Relaxed structures: R-3 MgTiO3(0001) on P63/mmc BN(0001)

1 cell of MgTiO3(0001) on 4 of BN(0001), with [2-1-10] along [11-20]; the film is strained by −0.8% and −0.8% in the plane and +0.7% along its normal. The learned potential PET-MAD placed the film on the substrate, for up to three pairs of terminations. DFT then relaxed up to 6 Å on each side of the interface, with the rest of the substrate held and the rest of the film rigid, and the same atoms of each slab alone.

The interface (24 B, 8 Mg, 24 N, 24 O and 8 Ti atoms), relaxed in r2SCAN+rVV10:
88
Lattice="5.0046 0 0 -2.5023 4.3341 0 0 0 50.4" pbc="T T F"
N 1.268 0.723 7.156
N 3.77 0.723 7.156
B 0.017 1.445 7.156
B 2.519 1.445 7.156
N 0.016 2.89 7.156
N 2.519 2.89 7.156
B -1.234 3.612 7.156
B 1.268 3.612 7.156
B 1.242 0.713 10.479
B 3.744 0.713 10.479
N -0.01 1.436 10.479
N 2.493 1.436 10.479
B -0.01 2.88 10.479
B 2.493 2.88 10.479
N -1.261 3.603 10.479
N 1.241 3.603 10.479
N 1.251 0.722 13.847
N 3.753 0.722 13.847
B 0 1.445 13.847
B 2.502 1.445 13.847
N 0 2.889 13.847
N 2.502 2.889 13.847
B -1.251 3.612 13.847
B 1.251 3.612 13.847
B 1.251 0.722 17.083
B 3.753 0.722 17.083
N 0 1.445 17.083
N 2.502 1.445 17.083
B 0 2.889 17.083
B 2.502 2.889 17.083
N -1.251 3.612 17.083
N 1.251 3.612 17.083
N 1.257 0.731 20.399
N 3.759 0.73 20.399
B 0.005 1.453 20.399
B 2.508 1.453 20.396
N 0.005 2.898 20.395
N 2.508 2.897 20.399
B -1.245 3.62 20.399
B 1.256 3.619 20.399
B 1.243 0.731 23.719
B 3.767 0.734 23.718
N 0.005 1.46 23.667
B 0.002 2.905 23.7
B 2.503 2.918 23.719
N -1.25 3.626 23.668
N 1.252 3.63 23.667
N 2.504 1.461 23.842
Mg 2.509 1.461 26.319
O -0.651 1.506 26.714
O 1.548 3.036 26.714
O -0.876 4.175 26.714
Ti 0.007 0.017 27.57
Ti 0.007 2.906 28.048
O 0.717 1.4 28.933
O -1.652 3.045 28.933
O 0.957 4.274 28.933
Mg 2.509 1.461 29.884
Mg 0.007 0.017 30.438
O 1.819 0.088 31.356
O 4.044 1.55 31.356
O 1.666 2.745 31.355
Ti 0.007 2.906 32.176
Ti 2.51 1.461 32.777
O 0.852 1.623 33.597
O -1.527 2.817 33.597
O 0.696 4.278 33.597
Mg 0.007 0.017 34.504
Mg 0.007 2.906 35.083
O 1.542 0.106 35.991
O 4.168 1.3 35.99
O 1.819 2.978 35.991
Ti 2.51 1.462 36.81
Ti 0.007 0.017 37.412
O 3.354 0.179 38.232
O 0.976 1.373 38.231
O 3.198 2.833 38.232
Mg 0.006 2.906 39.166
Mg 2.509 1.462 39.697
O -0.709 1.523 40.657
O 1.563 2.977 40.655
O -0.832 4.217 40.656
Ti 0.006 0.015 41.527
Ti 0.007 2.904 42.03
O 0.659 1.409 42.87
O -1.614 3.087 42.869
O 0.976 4.217 42.867
Mg 2.509 1.459 43.237

The strained slab of R-3 MgTiO3(0001) alone (8 Mg, 24 O and 8 Ti atoms), relaxed in r2SCAN+rVV10:
40
Lattice="5.0046 0 0 -2.5023 4.3341 0 0 0 30.24" pbc="T T F"
Mg 2.511 1.462 6.727
O -0.643 1.511 7.04
O 1.543 3.04 7.04
O -0.874 4.168 7.039
Ti 0.009 0.017 7.882
Ti 0.009 2.906 8.374
O 0.726 1.399 9.254
O -1.655 3.039 9.254
O 0.956 4.281 9.254
Mg 2.511 1.462 10.214
Mg 0.009 0.017 10.755
O 1.821 0.089 11.682
O 4.046 1.551 11.682
O 1.668 2.745 11.681
Ti 0.01 2.907 12.502
Ti 2.512 1.462 13.103
O 0.854 1.624 13.924
O -1.524 2.818 13.923
O 0.698 4.279 13.923
Mg 0.009 0.018 14.83
Mg 0.009 2.907 15.409
O 1.544 0.106 16.317
O 4.17 1.301 16.316
O 1.821 2.978 16.317
Ti 2.512 1.462 17.137
Ti 0.009 0.017 17.738
O 3.356 0.179 18.558
O 0.978 1.373 18.558
O 3.201 2.834 18.558
Mg 0.008 2.907 19.492
Mg 2.511 1.462 20.023
O -0.707 1.524 20.983
O 1.565 2.977 20.981
O -0.83 4.218 20.982
Ti 0.009 0.015 21.853
Ti 0.009 2.904 22.356
O 0.661 1.409 23.196
O -1.612 3.088 23.195
O 0.978 4.218 23.193
Mg 2.511 1.46 23.563
